Relaxed structures from a DFT study of these cases:
- the reaction Mo(CO)6 → Mo(CO)5* + CO* at a full inhibitor layer of benzenethiol (bound by PhSH → C6H5* + S* + ½ H2; 2.0 per nm²) on bare Mo(110)
- the reaction [S]* + Mo(CO)6 → [S]Mo(CO)5* + CO at a full inhibitor layer of benzenethiol (bound by PhSH → C6H5* + S* + ½ H2; 2.0 per nm²) on bare Mo(110)
- Mo(CO)6 adsorbed on a full inhibitor layer of benzenethiol (bound by PhSH → C6H5* + S* + ½ H2; 2.0 per nm²), less one molecule per cell, on bare Mo(110)
- Mo(CO)6 adsorbed on a full inhibitor layer of benzenethiol (bound by PhSH → C6H5* + S* + ½ H2; 2.0 per nm²) on bare Mo(110)

They can include metastable forms and reference structures, such as a clean host or a free molecule. Learned potentials proposed many of the starting structures, and made any amorphous part.

A slab (C23H15Mo89O5S3), relaxed in r2SCAN+rVV10 with the first 44 atoms held:
135
Lattice="12.9631 0 0 -6.1003 11.8623 0 0 0 27.5" pbc="T T F"
Mo 6.482 0 6
Mo 9.15 0.539 6
Mo 11.819 1.078 6
Mo 1.525 1.618 6
Mo 4.194 2.157 6
Mo 6.863 2.696 6
Mo 9.532 3.235 6
Mo -0.762 3.774 6
Mo 1.906 4.314 6
Mo 4.575 4.853 6
Mo 7.244 5.392 6
Mo -3.05 5.931 6
Mo -0.381 6.47 6
Mo 2.288 7.01 6
Mo 4.957 7.549 6
Mo 7.625 8.088 6
Mo -2.669 8.627 6
Mo 0 9.166 6
Mo 2.669 9.706 6
Mo 5.338 10.245 6
Mo -4.957 10.784 6
Mo -2.288 11.323 6
Mo 0 0 8.223
Mo 2.669 0.539 8.223
Mo 5.338 1.078 8.223
Mo 8.007 1.618 8.223
Mo 10.676 2.157 8.223
Mo 0.381 2.696 8.223
Mo 3.05 3.235 8.223
Mo 5.719 3.774 8.223
Mo 8.388 4.314 8.223
Mo -1.906 4.853 8.223
Mo 0.763 5.392 8.223
Mo 3.431 5.931 8.223
Mo 6.1 6.47 8.223
Mo 8.769 7.01 8.223
Mo -1.525 7.549 8.223
Mo 1.144 8.088 8.223
Mo 3.813 8.627 8.223
Mo 6.482 9.166 8.223
Mo -3.813 9.706 8.223
Mo -1.144 10.245 8.223
Mo 1.525 10.784 8.223
Mo 4.194 11.323 8.223
Mo 6.51 -0.001 10.445
Mo 11.831 1.058 10.421
Mo 4.204 2.163 10.442
Mo 9.505 3.261 10.437
Mo 1.901 4.312 10.445
Mo 7.219 5.439 10.428
Mo 2.295 6.975 10.435
Mo -0.053 9.151 10.423
Mo 5.343 10.26 10.414
Mo -4.935 10.778 10.399
Mo 9.159 0.558 10.527
Mo 1.526 1.634 10.454
Mo 6.853 2.7 10.456
Mo -0.743 3.781 10.526
Mo 4.568 4.833 10.452
Mo -3.031 5.933 10.483
Mo -0.384 6.479 10.487
Mo 4.948 7.553 10.452
Mo 7.624 8.102 10.471
Mo -2.708 8.604 10.451
Mo 2.701 9.709 10.476
Mo -2.281 11.307 10.454
Mo -6.07 11.86 12.496
Mo 5.315 1.077 12.618
Mo 10.731 2.18 12.626
Mo 3.033 3.177 12.634
Mo 8.344 4.276 12.574
Mo 3.47 5.952 12.569
Mo 6.039 6.471 12.617
Mo 1.201 8.117 12.595
Mo 3.807 8.694 12.602
Mo 6.457 9.126 12.603
Mo -1.141 10.245 12.561
Mo 1.442 10.74 12.581
Mo 2.674 0.473 12.727
Mo 8.062 1.592 12.728
Mo 0.408 2.666 12.67
Mo 5.783 3.813 12.665
Mo -1.894 4.801 12.687
Mo -1.553 7.61 12.723
Mo -3.856 9.779 12.704
Mo 0.771 5.367 12.812
Mo 8.816 6.927 12.769
Mo 4.241 11.318 12.77
C 7.134 7.799 14.15
C 4.861 2.757 14.287
C -0.123 7.308 14.267
S 11.885 0.929 14.382
S 9.674 3.454 14.374
S 2.491 11.758 14.426
C 7.679 9.17 14.534
C 2.301 6.155 14.629
C 2.264 7.637 14.651
C 0.953 8.205 14.727
C 5.327 1.444 14.766
C 3.515 3.117 14.767
C -0.114 5.947 14.834
C 7.688 6.645 14.817
C -3.194 7.918 14.759
C -3.876 9.209 14.843
C 4.364 0.407 14.906
C 2.958 0.71 14.926
C 2.552 2.085 14.925
H 3.285 5.735 14.883
C 1.159 5.388 15.071
H 7.111 5.775 15.122
C 9.067 6.707 15.073
H -2.147 7.927 15.065
H 3.112 8.16 15.102
H 7.049 9.849 15.114
H 6.321 1.317 15.182
H 0.753 9.15 15.22
H 1.57 2.308 15.34
H 3.365 4.051 15.286
H -1.009 5.507 15.271
H -1.422 11.295 15.28
H -3.833 11.844 15.326
H 9.588 5.868 15.516
H 1.285 4.451 15.594
H -3.518 9.917 15.585
O 4.498 9.599 16.605
C 4.847 10.686 16.719
Mo 11.597 0.747 16.973
C 9.649 1.422 17.051
C -0.761 2.683 17.181
C 0.5 0.024 17.313
O 8.587 1.777 17.283
O -0.451 3.779 17.322
O -4.598 11.436 17.654
C 11.401 0.572 18.925
O 11.29 0.462 20.065

A slab (C18H10Mo89O6S2), relaxed in r2SCAN+rVV10 with the first 44 atoms held:
125
Lattice="12.9631 0 0 -6.1003 11.8623 0 0 0 25" pbc="T T F"
Mo 6.482 0 6
Mo 9.15 0.539 6
Mo 11.819 1.078 6
Mo 1.525 1.618 6
Mo 4.194 2.157 6
Mo 6.863 2.696 6
Mo 9.532 3.235 6
Mo -0.762 3.774 6
Mo 1.906 4.314 6
Mo 4.575 4.853 6
Mo 7.244 5.392 6
Mo -3.05 5.931 6
Mo -0.381 6.47 6
Mo 2.288 7.01 6
Mo 4.957 7.549 6
Mo 7.625 8.088 6
Mo -2.669 8.627 6
Mo 0 9.166 6
Mo 2.669 9.706 6
Mo 5.338 10.245 6
Mo -4.957 10.784 6
Mo -2.288 11.323 6
Mo 0 0 8.223
Mo 2.669 0.539 8.223
Mo 5.338 1.078 8.223
Mo 8.007 1.618 8.223
Mo 10.676 2.157 8.223
Mo 0.381 2.696 8.223
Mo 3.05 3.235 8.223
Mo 5.719 3.774 8.223
Mo 8.388 4.314 8.223
Mo -1.906 4.853 8.223
Mo 0.763 5.392 8.223
Mo 3.431 5.931 8.223
Mo 6.1 6.47 8.223
Mo 8.769 7.01 8.223
Mo -1.525 7.549 8.223
Mo 1.144 8.088 8.223
Mo 3.813 8.627 8.223
Mo 6.482 9.166 8.223
Mo -3.813 9.706 8.223
Mo -1.144 10.245 8.223
Mo 1.525 10.784 8.223
Mo 4.194 11.323 8.223
Mo 4.186 2.166 10.432
Mo 6.837 2.696 10.41
Mo 1.906 4.327 10.403
Mo 4.59 4.83 10.415
Mo 2.309 6.982 10.41
Mo -0.036 9.175 10.439
Mo 5.348 10.24 10.403
Mo -4.962 10.801 10.427
Mo -2.31 11.333 10.43
Mo 9.139 0.534 10.481
Mo 11.799 1.076 10.514
Mo 1.514 1.632 10.476
Mo 9.511 3.24 10.452
Mo -0.762 3.769 10.497
Mo 7.272 5.422 10.452
Mo -3.013 5.946 10.481
Mo -0.387 6.472 10.506
Mo 4.97 7.53 10.455
Mo 7.65 8.106 10.458
Mo -2.684 8.615 10.506
Mo 2.674 9.7 10.47
Mo 0.381 11.842 10.464
Mo 12.935 0.003 12.62
Mo 5.246 1.133 12.613
Mo 7.967 1.647 12.584
Mo 0.446 2.767 12.636
Mo 3.039 3.287 12.621
Mo 5.826 3.817 12.613
Mo 8.363 4.26 12.576
Mo 3.455 5.876 12.56
Mo 6.107 6.464 12.574
Mo 1.243 8.109 12.567
Mo 6.497 9.144 12.592
Mo -1.128 10.24 12.594
Mo 4.18 11.15 12.623
Mo 2.677 0.506 12.723
Mo -1.965 4.742 12.657
Mo 0.747 5.41 12.729
Mo 3.886 8.639 12.672
Mo -3.816 9.836 12.695
Mo 1.466 10.83 12.74
Mo 10.608 2.118 12.752
Mo 8.857 6.915 12.775
Mo -1.478 7.596 12.85
C 2.385 7.112 14.012
C 7.148 7.825 14.123
C -0.102 8.909 14.05
S 9.035 0.426 14.35
C 4.926 2.855 14.282
C -0.65 5.454 14.346
O 3.667 7.164 14.343
S -0.638 1.545 14.378
O 0.035 10.22 14.367
C 7.721 9.176 14.523
C -3.2 7.843 14.701
C 5.259 1.506 14.768
C 3.646 3.374 14.782
O -1.622 4.789 14.787
C 7.648 6.652 14.797
C -3.832 9.17 14.814
C 4.181 0.599 14.955
C 2.829 1.061 14.971
C 2.589 2.481 15.024
H -2.157 7.825 15.028
H 3.588 4.395 15.135
H 7.029 5.807 15.094
C 9.022 6.657 15.072
H 7.11 9.846 15.131
H 6.239 1.272 15.17
Mo 0.548 7.127 15.176
H -1.706 11.46 15.31
H 2.058 0.403 15.362
H 1.66 2.835 15.454
H 9.52 5.82 15.544
H -3.447 9.857 15.566
C 1.64 5.886 16.325
C 1.328 8.62 16.296
C -0.838 6.945 16.641
O 1.739 9.47 16.942
O 2.293 5.243 17.014
O -1.565 6.787 17.515

A slab (C18H10Mo89O6S2), relaxed in r2SCAN+rVV10 with the first 44 atoms held:
125
Lattice="12.9631 0 0 -6.1003 11.8623 0 0 0 25" pbc="T T F"
Mo 6.482 0 6
Mo 9.15 0.539 6
Mo 11.819 1.078 6
Mo 1.525 1.618 6
Mo 4.194 2.157 6
Mo 6.863 2.696 6
Mo 9.532 3.235 6
Mo -0.762 3.774 6
Mo 1.906 4.314 6
Mo 4.575 4.853 6
Mo 7.244 5.392 6
Mo -3.05 5.931 6
Mo -0.381 6.47 6
Mo 2.288 7.01 6
Mo 4.957 7.549 6
Mo 7.625 8.088 6
Mo -2.669 8.627 6
Mo 0 9.166 6
Mo 2.669 9.706 6
Mo 5.338 10.245 6
Mo -4.957 10.784 6
Mo -2.288 11.323 6
Mo 0 0 8.223
Mo 2.669 0.539 8.223
Mo 5.338 1.078 8.223
Mo 8.007 1.618 8.223
Mo 10.676 2.157 8.223
Mo 0.381 2.696 8.223
Mo 3.05 3.235 8.223
Mo 5.719 3.774 8.223
Mo 8.388 4.314 8.223
Mo -1.906 4.853 8.223
Mo 0.763 5.392 8.223
Mo 3.431 5.931 8.223
Mo 6.1 6.47 8.223
Mo 8.769 7.01 8.223
Mo -1.525 7.549 8.223
Mo 1.144 8.088 8.223
Mo 3.813 8.627 8.223
Mo 6.482 9.166 8.223
Mo -3.813 9.706 8.223
Mo -1.144 10.245 8.223
Mo 1.525 10.784 8.223
Mo 4.194 11.323 8.223
Mo 4.186 2.165 10.431
Mo 6.838 2.696 10.41
Mo 1.906 4.326 10.403
Mo 4.59 4.83 10.415
Mo 2.309 6.982 10.41
Mo -0.037 9.174 10.439
Mo 5.348 10.24 10.402
Mo -4.961 10.802 10.427
Mo -2.309 11.332 10.43
Mo 9.139 0.535 10.48
Mo 11.799 1.076 10.513
Mo 1.514 1.632 10.476
Mo 9.511 3.241 10.452
Mo -0.762 3.769 10.497
Mo 7.272 5.422 10.452
Mo -3.013 5.946 10.48
Mo -0.387 6.471 10.505
Mo 4.969 7.532 10.455
Mo 7.651 8.106 10.458
Mo -2.685 8.615 10.505
Mo 2.673 9.7 10.469
Mo 0.383 11.84 10.464
Mo 12.935 0.002 12.62
Mo 5.246 1.133 12.613
Mo 7.968 1.647 12.584
Mo 0.446 2.766 12.636
Mo 3.039 3.287 12.621
Mo 5.826 3.817 12.613
Mo 8.364 4.26 12.576
Mo 3.455 5.875 12.561
Mo 6.107 6.465 12.573
Mo 1.244 8.108 12.565
Mo 6.498 9.145 12.592
Mo -1.129 10.241 12.595
Mo 4.18 11.15 12.621
Mo 2.677 0.507 12.723
Mo -1.964 4.742 12.659
Mo 0.747 5.408 12.729
Mo 3.888 8.639 12.673
Mo -3.815 9.837 12.694
Mo 1.465 10.829 12.741
Mo 10.609 2.118 12.752
Mo 8.858 6.913 12.776
Mo -1.478 7.597 12.849
C 2.389 7.117 14.011
C -0.099 8.91 14.049
C 7.15 7.825 14.123
S 9.033 0.421 14.349
C 4.924 2.856 14.281
C -0.649 5.459 14.347
O 3.671 7.166 14.344
S -0.639 1.544 14.378
O 0.036 10.222 14.367
C 7.724 9.176 14.522
C -3.198 7.841 14.7
C 5.259 1.507 14.767
C 3.644 3.373 14.781
O -1.62 4.792 14.788
C 7.649 6.652 14.799
C -3.829 9.169 14.813
C 4.182 0.598 14.954
C 2.829 1.059 14.971
C 2.588 2.479 15.022
H -2.155 7.823 15.027
H 3.584 4.394 15.135
H 7.03 5.807 15.095
C 9.023 6.657 15.074
H 7.113 9.845 15.131
H 6.238 1.275 15.172
Mo 0.55 7.129 15.176
H -1.704 11.46 15.309
H 2.06 0.401 15.364
H 1.658 2.832 15.452
H 9.52 5.819 15.546
H -3.443 9.855 15.565
C 1.64 5.887 16.327
C 1.33 8.625 16.293
C -0.834 6.952 16.642
O 1.741 9.474 16.939
O 2.29 5.242 17.018
O -1.56 6.8 17.517
